Relaxed structures from a DFT study of one Ar atom in amorphous silicon oxycarbide with 9% C and no H (modelled as Si42C10O64)

They can include metastable forms, forms that only their symmetry keeps from distorting, and reference structures, such as a clean host or a free molecule. Many lattices were held, and may come from another functional. Learned potentials proposed many of the starting structures, and made any amorphous part.

A cell of the film with one added Ar (1 Ar, 10 C, 64 O and 42 Si atoms), relaxed in r2SCAN+rVV10:
117
Lattice="12.1767 0.158 0.2167 0.1586 11.6059 -0.4266 0.2166 -0.4225 12.1184" pbc="T T T"
Si 0.809 10.439 -0.283
Si 2.373 4.033 0.126
O 7.178 9.508 0.17
Si 4.473 6 0.273
C 4.899 7.824 0.52
C 3.714 2.778 0.557
Si 3.105 8.576 0.643
Si 11.931 4.815 0.836
Si 5.447 3.273 0.925
O 3.471 0.125 1.022
O 10.747 5.881 1.016
O 6.442 1.96 1.052
C 11.388 3.033 1.129
C 1.688 7.428 1.111
Si 9.442 2.854 1.222
O 0.527 10.074 1.27
C 8.333 4.486 1.387
Si 7.715 9.874 1.625
C 1.286 4.515 1.683
O 7.576 11.438 1.69
Si 3.147 1.521 1.786
O 3.802 5.731 1.821
O 3.152 9.618 1.887
Si 9.544 5.645 2.021
Si 0.57 8.625 1.987
O 9.264 9.65 2.012
O 1.582 1.723 2.191
O 11.292 8.112 2.235
Si 7.288 1.383 2.348
Si 2.224 6.034 2.278
Si 5.742 7.733 2.296
Si 0.518 2.947 2.389
O 5.704 3.865 2.448
O 8.935 7.067 2.419
O 8.776 2.036 2.486
O 6.395 6.291 2.576
O 6.903 8.84 2.557
Si 7.001 4.786 2.719
Si 9.817 8.368 2.789
O 5.244 10.836 2.983
O 3.936 1.555 3.203
Si 4.068 9.733 3.196
O 10.199 4.902 3.322
O 4.642 8.221 3.413
O 0.952 8.837 3.551
O 6.491 1.492 3.771
O 2.022 6.51 3.854
Si 5.084 0.748 4.018
O 12.211 3.078 4.163
O 7.711 4.546 4.171
O 9.791 8.438 4.398
O 3.165 10.306 4.375
Si 9.273 4.611 4.638
Si 1.137 7.671 4.66
O 9.825 3.229 5.282
O 11.899 7.13 5.266
O 9.522 5.931 5.539
Si 10.305 7.362 5.495
Si 3.48 11.396 5.536
O 4.704 0.567 5.597
Si 11.417 2.971 5.582
O 2.153 0.899 5.955
O 1.713 8.421 5.996
O 11.759 1.578 6.354
O 11.796 4.138 6.652
O 9.957 8.021 6.909
O 3.35 10.453 6.863
O 0.813 10.891 6.938
Si 0.879 0.869 6.963
Si 1.91 9.664 7.052
Si 11.146 4.532 8.097
O 1.333 1.822 8.2
O 9.593 4.018 8.241
O 11.295 6.138 8.204
Ar 6.654 11.284 8.25
Si 10.335 7.424 8.351
O 1.86 9.046 8.538
O 2.36 4.339 8.801
O 7.051 3.337 9.123
O 11.037 8.692 9.06
Si 1.329 3.111 9.222
O 4.962 4.914 9.165
O 9.03 6.89 9.155
O 3.363 6.962 9.216
Si 8.665 3.262 9.343
O 11.991 3.844 9.286
O 9.149 1.712 9.448
Si 3.436 5.339 9.54
Si 2.319 8.121 9.765
O 4.657 2.456 9.96
Si 5.709 3.715 9.976
O 9.882 10.936 10.075
O 6.881 7.85 10.219
O 1.149 7.163 10.395
Si 10.57 9.494 10.381
O 3.609 0.138 10.584
Si 8.418 7.404 10.557
Si 9.894 0.931 10.655
O 11.477 1.297 10.659
O 8.865 3.976 10.784
Si 3.558 1.722 10.924
C 1.813 2.457 10.912
O 5.303 9.813 11.005
O 9.497 8.509 11.088
C 2.666 9.201 11.276
O 11.886 9.709 11.258
Si 3.899 10.563 11.262
O 0.516 4.933 11.362
C 3.184 5.196 11.367
Si 6.118 8.512 11.496
Si 0.371 1.46 11.632
Si 1.58 6.154 11.599
O 8.237 6.276 11.711
C 6.063 4.255 11.79
Si 7.911 4.686 11.907
O 0.967 0.016 12.104
O 9.286 1.48 12.059

A cell of the film with one added Ar (1 Ar, 10 C, 64 O and 42 Si atoms), relaxed in r2SCAN+rVV10:
117
Lattice="12.1767 0.158 0.2167 0.1586 11.6059 -0.4266 0.2166 -0.4225 12.1184" pbc="T T T"
Si 0.818 10.459 -0.279
Si 2.382 4.051 0.13
O 7.185 9.529 0.176
Si 4.481 6.019 0.278
C 4.907 7.843 0.525
C 3.724 2.794 0.556
Si 3.114 8.596 0.65
Si 11.94 4.833 0.843
Si 5.455 3.29 0.928
O 3.482 0.142 1.023
O 10.755 5.899 1.023
O 6.449 1.978 1.06
C 11.397 3.052 1.135
C 1.696 7.449 1.117
Si 9.45 2.872 1.229
O 0.537 10.096 1.274
C 8.34 4.503 1.392
Si 7.721 9.894 1.631
C 1.297 4.533 1.689
O 7.58 11.457 1.7
Si 3.157 1.537 1.787
O 3.81 5.75 1.827
O 3.165 9.638 1.895
Si 9.55 5.664 2.026
Si 0.577 8.646 1.992
O 9.27 9.67 2.017
O 1.592 1.741 2.194
O 11.299 8.134 2.238
Si 2.232 6.054 2.283
Si 5.749 7.751 2.301
Si 7.295 1.403 2.357
Si 0.529 2.965 2.395
O 8.943 7.086 2.423
O 8.783 2.055 2.495
O 5.709 3.884 2.45
O 6.402 6.31 2.582
O 6.91 8.858 2.562
Si 7.007 4.803 2.724
Si 9.824 8.387 2.793
O 5.256 10.854 3.003
O 3.946 1.567 3.204
Si 4.079 9.751 3.206
O 10.205 4.921 3.328
O 4.651 8.238 3.42
O 0.955 8.863 3.556
O 6.497 1.515 3.781
O 2.026 6.538 3.856
Si 5.091 0.768 4.03
O 12.221 3.095 4.168
O 7.716 4.563 4.177
O 9.797 8.458 4.403
O 3.174 10.324 4.385
Si 9.278 4.631 4.643
Si 1.141 7.695 4.665
O 9.832 3.249 5.287
O 11.905 7.151 5.271
Ar 3.473 3.99 5.501
O 9.527 5.951 5.544
Si 10.312 7.382 5.5
Si 3.481 11.417 5.543
O 4.703 0.597 5.609
Si 11.425 2.992 5.587
O 2.148 0.913 5.955
O 1.716 8.445 6.001
O 11.76 1.598 6.361
O 11.804 4.158 6.656
O 9.964 8.04 6.915
O 3.351 10.479 6.872
O 0.813 10.912 6.949
Si 0.88 0.888 6.969
Si 1.912 9.686 7.06
Si 11.154 4.551 8.101
O 1.34 1.845 8.202
O 9.602 4.033 8.246
O 11.303 6.156 8.208
Si 10.343 7.442 8.356
O 1.865 9.065 8.544
O 2.365 4.361 8.806
O 7.059 3.358 9.126
O 11.045 8.709 9.067
Si 1.336 3.131 9.226
O 4.968 4.933 9.166
O 9.04 6.906 9.162
O 3.371 6.982 9.221
Si 8.673 3.279 9.348
O 11.998 3.863 9.291
O 9.151 1.727 9.456
Si 3.443 5.359 9.544
Si 2.326 8.139 9.77
O 4.663 2.472 9.955
Si 5.715 3.733 9.977
O 9.892 10.953 10.084
O 6.89 7.864 10.227
O 1.157 7.18 10.4
Si 10.579 9.511 10.389
O 3.617 0.155 10.584
Si 8.428 7.42 10.564
Si 9.901 0.949 10.662
O 11.484 1.318 10.663
O 8.874 3.992 10.789
Si 3.566 1.74 10.923
C 1.821 2.476 10.915
O 5.312 9.829 11.002
O 9.505 8.526 11.095
C 2.675 9.219 11.281
O 11.896 9.725 11.264
Si 3.91 10.58 11.262
O 0.525 4.952 11.37
C 3.193 5.215 11.371
Si 6.127 8.529 11.5
Si 0.379 1.48 11.636
Si 1.588 6.173 11.606
O 8.247 6.292 11.718
C 6.07 4.273 11.792
Si 7.919 4.702 11.911
O 0.975 0.035 12.106
O 9.295 1.497 12.067

A cell of the film with one added Ar (1 Ar, 10 C, 64 O and 42 Si atoms), relaxed in r2SCAN+rVV10:
117
Lattice="12.1767 0.158 0.2167 0.1586 11.6059 -0.4266 0.2166 -0.4225 12.1184" pbc="T T T"
Si 0.792 10.468 -0.275
Si 2.355 4.061 0.134
O 7.161 9.536 0.186
Si 4.455 6.029 0.282
C 4.881 7.853 0.531
C 3.696 2.805 0.563
Si 3.088 8.605 0.653
Si 11.913 4.843 0.844
Si 5.428 3.301 0.932
O 3.454 0.153 1.03
O 10.728 5.908 1.024
O 6.424 1.989 1.06
C 11.369 3.061 1.138
C 1.67 7.457 1.12
Si 9.422 2.881 1.232
O 0.512 10.104 1.279
C 8.313 4.513 1.396
Si 7.695 9.904 1.641
C 1.268 4.542 1.692
O 7.553 11.468 1.705
Si 3.128 1.548 1.794
O 3.784 5.759 1.83
O 3.135 9.647 1.897
Si 9.523 5.674 2.028
Si 0.551 8.654 1.995
O 9.244 9.683 2.029
O 1.561 1.75 2.196
O 11.272 8.143 2.238
Si 2.206 6.062 2.286
Si 5.723 7.762 2.308
Si 7.267 1.414 2.359
Si 0.499 2.974 2.397
O 8.915 7.097 2.419
O 8.756 2.064 2.498
O 5.683 3.895 2.454
O 6.375 6.32 2.587
O 6.883 8.869 2.572
Si 6.981 4.814 2.728
Si 9.799 8.395 2.795
O 5.226 10.867 2.998
O 3.912 1.582 3.213
Si 4.05 9.763 3.207
O 10.178 4.935 3.332
O 4.622 8.25 3.424
O 0.929 8.864 3.56
O 6.465 1.53 3.779
O 2.004 6.539 3.863
Si 5.061 0.78 4.03
O 12.192 3.104 4.17
O 7.691 4.573 4.18
O 9.775 8.455 4.404
O 3.145 10.337 4.385
Si 9.252 4.639 4.647
Si 1.119 7.698 4.67
O 9.805 3.256 5.287
O 11.883 7.153 5.277
Si 10.289 7.384 5.505
Si 3.458 11.427 5.546
O 4.681 0.602 5.611
Si 11.397 2.998 5.589
O 9.503 5.954 5.553
Ar 8.74 -0.058 5.702
O 2.129 0.929 5.963
O 1.693 8.45 6.004
O 11.737 1.605 6.363
O 11.775 4.165 6.66
O 9.94 8.049 6.916
O 3.327 10.486 6.873
O 0.79 10.919 6.947
Si 0.857 0.897 6.972
Si 1.889 9.693 7.061
Si 11.126 4.558 8.105
O 1.311 1.85 8.209
O 11.274 6.163 8.212
O 9.574 4.04 8.25
Si 10.316 7.452 8.358
O 1.84 9.075 8.547
O 2.341 4.367 8.809
O 7.031 3.365 9.131
O 11.018 8.718 9.07
Si 1.31 3.139 9.23
O 4.943 4.943 9.172
O 9.011 6.918 9.163
O 3.344 6.991 9.224
O 11.972 3.873 9.294
Si 8.645 3.286 9.352
O 9.123 1.733 9.459
Si 3.417 5.367 9.548
Si 2.3 8.149 9.773
O 4.637 2.482 9.963
Si 5.688 3.742 9.982
O 9.865 10.961 10.087
O 6.864 7.878 10.233
O 1.131 7.191 10.404
Si 10.554 9.519 10.392
O 3.593 0.165 10.591
Si 8.401 7.43 10.567
Si 9.873 0.957 10.666
O 11.456 1.328 10.666
O 8.847 3.998 10.793
Si 3.539 1.75 10.93
C 1.794 2.485 10.92
O 5.289 9.842 11.013
O 9.48 8.534 11.099
C 2.65 9.229 11.285
O 11.87 9.733 11.268
Si 3.884 10.591 11.269
O 0.498 4.961 11.371
C 3.166 5.225 11.375
Si 6.102 8.541 11.509
Si 0.352 1.489 11.639
Si 1.562 6.183 11.609
O 8.221 6.299 11.718
C 6.043 4.282 11.796
Si 7.892 4.711 11.914
O 0.947 0.044 12.11
O 9.268 1.505 12.07

A cell of the film with one added Ar (1 Ar, 10 C, 64 O and 42 Si atoms), relaxed in r2SCAN+rVV10:
117
Lattice="12.1767 0.158 0.2167 0.1586 11.6059 -0.4266 0.2166 -0.4225 12.1184" pbc="T T T"
Si 0.836 10.433 -0.274
Si 2.4 4.026 0.136
O 7.201 9.504 0.181
Si 4.498 5.993 0.284
C 4.924 7.818 0.53
C 3.741 2.77 0.564
Si 3.131 8.57 0.654
Si 11.957 4.808 0.848
Si 5.473 3.265 0.936
O 3.5 0.116 1.027
O 10.772 5.873 1.03
O 6.468 1.954 1.065
C 11.415 3.026 1.141
C 1.714 7.422 1.122
Si 9.468 2.846 1.235
O 0.554 10.069 1.28
C 8.357 4.477 1.399
Si 7.739 9.867 1.635
C 1.314 4.507 1.695
O 7.6 11.431 1.704
Si 3.174 1.511 1.793
O 3.828 5.725 1.833
O 3.18 9.612 1.898
Si 9.568 5.638 2.033
Si 0.595 8.62 1.998
O 9.288 9.643 2.022
O 1.609 1.715 2.2
O 11.316 8.107 2.245
Si 2.249 6.028 2.288
Si 5.767 7.725 2.306
Si 7.314 1.377 2.362
Si 0.546 2.939 2.401
O 8.961 7.059 2.432
O 8.802 2.028 2.5
O 5.726 3.858 2.459
O 6.42 6.283 2.587
O 6.928 8.831 2.567
Si 7.025 4.777 2.731
Si 9.842 8.361 2.8
O 5.273 10.826 3.003
O 3.963 1.54 3.209
Si 4.095 9.724 3.208
O 10.223 4.894 3.334
O 4.668 8.212 3.424
O 0.973 8.835 3.562
O 6.516 1.486 3.786
O 2.044 6.51 3.862
Si 5.109 0.74 4.032
O 12.237 3.069 4.174
O 7.734 4.538 4.184
O 9.815 8.432 4.409
O 3.191 10.297 4.388
Si 9.296 4.604 4.65
Si 1.159 7.668 4.67
O 9.85 3.223 5.294
O 11.923 7.124 5.277
Ar 3.587 4.009 5.488
O 9.545 5.924 5.55
Si 10.329 7.356 5.506
Si 3.501 11.389 5.546
O 4.724 0.565 5.612
Si 11.442 2.965 5.593
O 2.17 0.888 5.961
O 1.735 8.417 6.006
O 11.78 1.572 6.367
O 11.822 4.132 6.662
O 9.981 8.013 6.921
O 3.371 10.45 6.875
Si 0.901 0.862 6.973
O 0.833 10.886 6.952
Si 1.931 9.659 7.064
Si 11.173 4.525 8.108
O 1.36 1.817 8.208
O 11.322 6.13 8.215
O 9.62 4.008 8.253
Si 10.362 7.416 8.362
O 1.883 9.039 8.549
O 2.385 4.334 8.811
O 7.077 3.333 9.133
O 11.062 8.684 9.072
Si 1.356 3.104 9.231
O 4.987 4.909 9.174
O 9.059 6.879 9.169
O 3.389 6.956 9.226
O 12.017 3.836 9.296
Si 8.691 3.254 9.355
O 9.168 1.702 9.462
Si 3.462 5.332 9.55
Si 2.343 8.113 9.775
O 4.682 2.448 9.963
Si 5.733 3.708 9.985
O 9.909 10.928 10.089
O 6.909 7.837 10.232
O 1.175 7.155 10.405
Si 10.597 9.486 10.394
O 3.637 0.131 10.59
Si 8.447 7.394 10.571
Si 9.918 0.924 10.668
O 11.501 1.293 10.669
O 8.892 3.967 10.796
Si 3.585 1.715 10.93
C 1.839 2.45 10.921
O 5.33 9.803 11.006
O 9.523 8.501 11.101
C 2.692 9.193 11.286
O 11.914 9.7 11.269
Si 3.928 10.555 11.266
O 0.541 4.926 11.375
C 3.21 5.189 11.377
Si 6.144 8.503 11.505
Si 0.397 1.454 11.641
Si 1.605 6.147 11.61
O 8.266 6.267 11.726
C 6.088 4.248 11.8
Si 7.937 4.677 11.919
O 0.992 0.009 12.112
O 9.313 1.472 12.073

A cell of the film (10 C, 64 O and 42 Si atoms), relaxed in r2SCAN+rVV10:
116
Lattice="11.4653 -0.0098 0.0348 -0.0104 11.7536 -0.1837 0.0364 -0.1831 11.8966" pbc="T T T"
Si 0.857 6.266 -0.061
Si 11.256 8.872 -0.095
O 1.065 7.875 -0.024
Si 8.117 8.594 0.12
O 3.34 0.61 0.288
Si 2.538 3.956 0.335
Si 5.297 9.466 0.256
O 0.177 10.329 0.42
O 9.245 5.421 0.532
Si 5.563 3.941 0.6
O 1.114 3.337 0.828
Si 8.702 3.953 0.956
C 9.781 8.254 0.957
O 3.903 9.231 1.103
C 6.902 9.498 1.216
Si 9.974 6.467 1.541
C 3.885 3.928 1.598
C 7.866 1.149 1.677
C 0.261 5.882 1.674
C 7.016 4.074 1.786
Si 3.124 0.205 1.855
O 4.108 6.78 1.938
Si 0.351 10.884 1.914
O 11.153 0.588 2.023
Si 0.154 3.962 2.004
Si 7.478 11.166 2.01
C 9.927 3.239 2.127
O 1.935 10.975 2.145
O 9.064 10.804 2.208
O 4.536 11.412 2.206
Si 9.778 1.37 2.373
Si 3.738 8.29 2.417
O 6.783 6.856 2.486
Si 9.621 9.306 2.521
O 2.829 1.552 2.649
Si 6.953 2.468 2.741
Si 6.854 8.451 2.734
Si 3.883 5.399 2.754
O 2.141 8.115 2.866
Si 3.897 2.686 3.035
O 9.341 6.209 3.032
O 11.128 9.778 2.993
Si 6.724 5.366 3.132
Si 1.22 6.724 3.127
O 5.419 2.118 3.189
O 0.825 3.557 3.448
O 8.373 8.717 3.426
C 5.225 8.954 3.543
O 6.713 11.283 3.485
O 5.208 5.017 3.595
Si 5.152 10.786 3.561
Si 9.426 3.14 3.948
O 9.883 1.556 4.049
C 2.478 5.68 3.978
O 7.801 2.898 4.08
O 0.031 6.787 4.275
O 3.249 3.162 4.476
Si 10.071 6.014 4.482
Si 1.877 4.054 4.576
O 7.412 5.431 4.605
O 10.018 4.391 4.803
O 4.163 11.227 4.772
O 4.587 6.975 5.128
Si 5.478 8.279 5.241
Si 3.075 6.602 5.463
O 9.324 6.741 5.705
O 6.945 7.788 5.711
Si 7.743 6.388 5.863
O 2.149 7.905 5.878
O 1.131 4.099 6.034
Si 4.131 10.653 6.294
O 4.965 9.271 6.39
O 3.378 5.767 6.833
O 2.667 10.299 6.89
O 7.497 5.602 7.238
Si 1.978 8.854 7.217
O 5.014 -0.037 7.274
Si 0.893 4.458 7.606
O 0.459 9.172 7.686
O 1.25 6.005 8.036
O 10.832 4.542 8.198
Si 2.822 6.368 8.241
O 2.829 7.992 8.362
O 1.905 3.494 8.45
O 10.291 7.298 8.508
O 9.477 10.046 8.606
Si 5.791 0.05 8.66
O 6.62 1.432 8.686
Si 10.655 8.873 8.714
O 4.572 3.073 8.847
Si 7.46 5.346 8.831
O 6.864 10.624 8.775
Si 10.425 5.812 9.206
O 7.009 3.869 9.254
Si 3.225 3.776 9.362
O 3.453 5.415 9.38
O 6.365 6.393 9.413
Si 5.998 2.667 9.534
O 8.885 5.509 9.56
Si 8.254 10.524 9.631
O 4.554 0.206 9.721
O 11.084 8.962 10.251
O 11.357 5.787 10.578
O 8.296 0.161 10.743
O 8.249 9.273 10.654
O 3.02 3.1 10.827
Si 6.081 6.591 10.993
O 5.236 7.979 11.15
Si 4.758 0.467 11.309
C 5.906 2.058 11.375
O 5.435 10.768 11.501
O 8.625 2.759 11.554
O 5.544 5.145 11.571
Si 7.721 1.391 11.725
O 7.493 6.967 11.695
O 2.302 5.32 11.753

A cell of the film with one added Ar (1 Ar, 10 C, 64 O and 42 Si atoms), relaxed in r2SCAN+rVV10:
117
Lattice="11.4653 -0.0098 0.0348 -0.0104 11.7536 -0.1837 0.0364 -0.1831 11.8966" pbc="T T T"
Si 0.856 6.265 -0.064
Si 11.257 8.871 -0.098
O 1.065 7.873 -0.029
Si 8.117 8.594 0.116
O 3.34 0.61 0.287
Si 2.538 3.955 0.333
Si 5.297 9.466 0.253
O 0.182 10.325 0.421
O 9.246 5.42 0.527
Si 5.563 3.94 0.597
O 1.115 3.336 0.827
Si 8.703 3.953 0.952
C 9.781 8.254 0.954
O 3.903 9.231 1.101
C 6.902 9.498 1.212
Si 9.974 6.467 1.537
C 3.885 3.928 1.595
C 7.866 1.149 1.674
C 0.26 5.882 1.671
C 7.017 4.074 1.782
Si 3.124 0.205 1.854
O 4.107 6.78 1.936
Si 0.353 10.882 1.914
O 11.156 0.587 2.022
Si 0.154 3.962 2.002
Si 7.479 11.166 2.007
C 9.928 3.238 2.122
O 1.937 10.974 2.147
O 9.065 10.804 2.203
O 4.538 11.413 2.203
Si 9.779 1.369 2.367
Si 3.739 8.29 2.414
O 6.783 6.857 2.483
Si 9.621 9.305 2.518
O 2.83 1.552 2.649
Si 6.954 2.468 2.738
Si 6.854 8.451 2.731
Si 3.882 5.399 2.752
O 2.141 8.115 2.863
Si 3.898 2.686 3.033
O 9.34 6.207 3.027
O 11.128 9.777 2.993
Si 6.724 5.367 3.129
Si 1.22 6.724 3.123
O 5.42 2.118 3.186
O 0.825 3.557 3.446
O 8.373 8.717 3.422
C 5.226 8.954 3.54
O 6.714 11.282 3.482
O 5.208 5.016 3.592
Si 5.153 10.786 3.558
Si 9.426 3.139 3.944
O 9.883 1.555 4.044
C 2.477 5.68 3.976
O 7.801 2.899 4.076
O 0.03 6.786 4.271
O 3.249 3.163 4.473
Si 10.07 6.014 4.478
Si 1.877 4.054 4.574
O 7.411 5.432 4.603
O 10.017 4.391 4.799
O 4.164 11.227 4.77
O 4.585 6.976 5.124
Si 5.477 8.28 5.239
Si 3.073 6.604 5.459
O 9.323 6.741 5.7
O 6.943 7.789 5.711
Si 7.742 6.389 5.861
O 2.147 7.907 5.876
O 1.131 4.098 6.032
Si 4.13 10.654 6.291
O 4.961 9.27 6.387
O 3.376 5.769 6.83
O 2.666 10.302 6.888
O 7.497 5.602 7.235
Si 1.977 8.857 7.215
O 5.013 -0.036 7.271
Si 0.893 4.456 7.604
O 0.458 9.177 7.684
O 1.249 6.003 8.034
O 10.831 4.541 8.195
Si 2.82 6.369 8.239
O 1.905 3.492 8.447
O 2.826 7.993 8.36
O 10.294 7.299 8.508
O 9.476 10.046 8.602
Si 5.79 0.05 8.658
O 6.619 1.432 8.683
Si 10.655 8.875 8.713
O 4.572 3.074 8.845
Si 7.46 5.345 8.828
O 6.863 10.625 8.771
Si 10.427 5.812 9.203
O 7.01 3.869 9.251
Si 3.223 3.775 9.36
O 3.452 5.415 9.377
O 6.365 6.392 9.411
Si 5.998 2.668 9.532
O 8.886 5.51 9.556
Si 8.253 10.523 9.628
O 4.551 0.206 9.718
O 11.085 8.967 10.249
Ar 0.222 0.919 10.25
O 11.357 5.785 10.575
O 8.248 9.271 10.649
O 8.293 0.16 10.742
O 3.018 3.099 10.824
Si 6.08 6.591 10.99
O 5.235 7.979 11.146
Si 4.757 0.467 11.307
C 5.905 2.058 11.372
O 5.434 10.767 11.496
O 8.626 2.758 11.55
O 5.543 5.144 11.568
Si 7.721 1.39 11.722
O 7.492 6.967 11.694
O 2.302 5.319 11.751

A cell of the film with one added Ar (1 Ar, 10 C, 64 O and 42 Si atoms), relaxed in r2SCAN+rVV10:
117
Lattice="11.4653 -0.0098 0.0348 -0.0104 11.7536 -0.1837 0.0364 -0.1831 11.8966" pbc="T T T"
Si 0.855 6.266 -0.06
Si 11.255 8.872 -0.095
O 1.064 7.874 -0.024
Si 8.116 8.594 0.12
O 3.34 0.61 0.289
Si 2.538 3.955 0.336
Si 5.296 9.465 0.257
O 0.177 10.329 0.42
O 9.245 5.42 0.532
Si 5.563 3.94 0.6
O 1.114 3.336 0.83
Si 8.702 3.953 0.957
C 9.781 8.254 0.958
O 3.903 9.23 1.104
C 6.901 9.497 1.217
Si 9.973 6.467 1.542
C 3.884 3.928 1.598
C 7.865 1.149 1.677
C 0.26 5.882 1.674
C 7.016 4.074 1.786
Si 3.123 0.205 1.855
O 4.108 6.78 1.94
Si 0.351 10.883 1.914
O 11.153 0.588 2.024
Si 0.153 3.961 2.005
Si 7.477 11.165 2.011
C 9.927 3.237 2.128
O 1.935 10.974 2.145
O 9.063 10.804 2.208
O 4.536 11.412 2.206
Si 9.777 1.369 2.373
Si 3.738 8.289 2.418
O 6.783 6.856 2.487
Si 9.621 9.305 2.522
O 2.829 1.551 2.651
Si 6.953 2.467 2.742
Si 6.853 8.451 2.735
Si 3.882 5.398 2.756
O 2.14 8.114 2.866
Si 3.897 2.685 3.036
O 9.34 6.207 3.032
O 11.128 9.778 2.994
Si 6.723 5.366 3.133
Si 1.219 6.723 3.127
O 5.419 2.117 3.189
O 0.824 3.555 3.449
O 8.373 8.717 3.426
C 5.225 8.953 3.544
O 6.712 11.283 3.486
O 5.208 5.016 3.596
Si 5.152 10.786 3.561
Si 9.425 3.138 3.95
O 9.88 1.553 4.049
C 2.477 5.679 3.978
O 7.8 2.898 4.081
O 0.03 6.786 4.275
O 3.248 3.162 4.476
Si 10.07 6.013 4.483
Si 1.876 4.053 4.577
O 7.412 5.431 4.607
O 10.017 4.39 4.805
O 4.162 11.226 4.773
O 4.584 6.976 5.128
Si 5.477 8.279 5.242
Si 3.073 6.602 5.463
O 9.323 6.741 5.704
O 6.943 7.788 5.713
Si 7.742 6.388 5.864
O 2.146 7.905 5.877
O 1.132 4.098 6.035
Si 4.129 10.653 6.294
O 4.962 9.27 6.391
O 3.376 5.768 6.833
O 2.664 10.3 6.891
O 7.497 5.602 7.239
Si 1.975 8.855 7.216
O 5.012 -0.037 7.274
Ar 10.967 1.15 7.335
Si 0.89 4.452 7.608
O 0.455 9.175 7.684
O 1.247 6 8.036
O 10.828 4.541 8.2
Si 2.818 6.367 8.241
O 2.823 7.991 8.363
O 1.905 3.492 8.452
O 10.291 7.298 8.509
O 9.475 10.045 8.605
Si 5.79 0.05 8.66
O 6.62 1.432 8.685
Si 10.654 8.873 8.714
O 4.572 3.074 8.848
Si 7.46 5.345 8.831
O 6.864 10.625 8.775
Si 10.425 5.812 9.206
O 7.01 3.869 9.254
Si 3.224 3.775 9.363
O 3.452 5.416 9.38
O 6.364 6.391 9.414
Si 5.998 2.668 9.534
O 8.884 5.511 9.561
Si 8.253 10.524 9.631
O 4.553 0.206 9.721
O 11.083 8.963 10.251
O 11.356 5.787 10.579
O 8.297 0.162 10.743
O 8.248 9.273 10.655
O 3.02 3.101 10.828
Si 6.08 6.591 10.993
O 5.235 7.979 11.15
Si 4.758 0.467 11.31
C 5.906 2.057 11.375
O 5.435 10.767 11.5
O 8.626 2.758 11.555
O 5.544 5.144 11.572
Si 7.722 1.391 11.725
O 7.492 6.967 11.697
O 2.301 5.319 11.754

A cell of the film with one added Ar (1 Ar, 10 C, 64 O and 42 Si atoms), relaxed in r2SCAN+rVV10:
117
Lattice="11.4653 -0.0098 0.0348 -0.0104 11.7536 -0.1837 0.0364 -0.1831 11.8966" pbc="T T T"
Si 0.858 6.267 -0.058
Si 11.259 8.868 -0.089
O 1.069 7.874 -0.009
Si 8.116 8.591 0.122
O 3.338 0.611 0.282
Si 2.538 3.955 0.335
Si 5.295 9.464 0.254
O 0.169 10.33 0.42
O 9.245 5.422 0.53
Si 5.562 3.94 0.599
O 1.113 3.336 0.829
Si 8.701 3.956 0.955
C 9.781 8.253 0.959
O 3.902 9.228 1.101
C 6.899 9.496 1.214
Si 9.974 6.467 1.542
C 3.884 3.927 1.597
C 7.866 1.151 1.677
C 0.26 5.881 1.676
Si 3.117 0.207 1.849
C 7.015 4.074 1.786
O 4.106 6.779 1.939
Si 0.345 10.885 1.914
O 11.149 0.59 2.022
Si 0.153 3.962 2.004
Si 7.475 11.166 2.005
C 9.926 3.242 2.125
O 1.93 10.976 2.141
O 9.06 10.803 2.21
O 4.527 11.411 2.201
Si 9.777 1.375 2.372
Si 3.737 8.289 2.416
O 6.777 6.856 2.485
Si 9.618 9.305 2.523
O 2.826 1.553 2.645
Si 6.952 2.468 2.742
Si 6.849 8.45 2.732
Si 3.881 5.397 2.755
O 2.14 8.115 2.867
Si 3.896 2.685 3.034
O 9.339 6.208 3.031
O 11.125 9.78 2.995
Si 6.721 5.366 3.133
Si 1.219 6.724 3.127
O 5.418 2.116 3.188
O 0.823 3.556 3.449
O 8.369 8.71 3.421
C 5.222 8.954 3.542
O 6.701 11.289 3.473
O 5.206 5.014 3.596
Si 5.145 10.786 3.556
Si 9.425 3.146 3.947
O 9.889 1.565 4.047
C 2.476 5.679 3.979
O 7.801 2.898 4.08
O 0.03 6.79 4.275
O 3.247 3.16 4.474
Si 10.07 6.018 4.482
Si 1.876 4.053 4.576
O 7.411 5.433 4.606
O 10.018 4.395 4.804
O 4.162 11.228 4.772
O 4.587 6.975 5.125
Si 5.477 8.28 5.24
Si 3.075 6.602 5.462
O 9.322 6.746 5.703
O 6.943 7.79 5.712
Ar 8.834 10.953 5.77
Si 7.742 6.391 5.863
O 2.151 7.907 5.877
O 1.131 4.098 6.035
Si 4.134 10.655 6.294
O 4.964 9.27 6.389
O 3.379 5.768 6.833
O 2.671 10.302 6.893
O 7.499 5.603 7.238
Si 1.982 8.856 7.217
O 5.024 -0.038 7.271
Si 0.895 4.458 7.607
O 0.462 9.174 7.686
O 1.252 6.005 8.036
O 10.834 4.542 8.201
Si 2.824 6.369 8.241
O 1.907 3.494 8.45
O 2.831 7.992 8.362
O 10.293 7.298 8.507
O 9.493 10.048 8.631
Si 5.8 0.049 8.658
O 6.626 1.433 8.685
Si 10.664 8.871 8.72
O 4.574 3.072 8.847
Si 7.462 5.346 8.83
O 6.875 10.626 8.776
Si 10.428 5.814 9.207
O 7.011 3.87 9.253
Si 3.227 3.775 9.362
O 3.455 5.416 9.379
O 6.366 6.392 9.413
Si 6.001 2.667 9.534
O 8.887 5.51 9.56
Si 8.26 10.524 9.64
O 4.56 0.204 9.717
O 11.103 8.947 10.253
O 11.359 5.793 10.58
O 8.248 9.27 10.658
O 8.299 0.162 10.751
O 3.02 3.1 10.826
Si 6.08 6.59 10.992
O 5.234 7.978 11.147
Si 4.758 0.466 11.307
C 5.906 2.057 11.374
O 5.434 10.767 11.5
O 8.625 2.761 11.554
O 5.543 5.143 11.57
Si 7.721 1.393 11.727
O 7.491 6.965 11.698
O 2.302 5.319 11.753
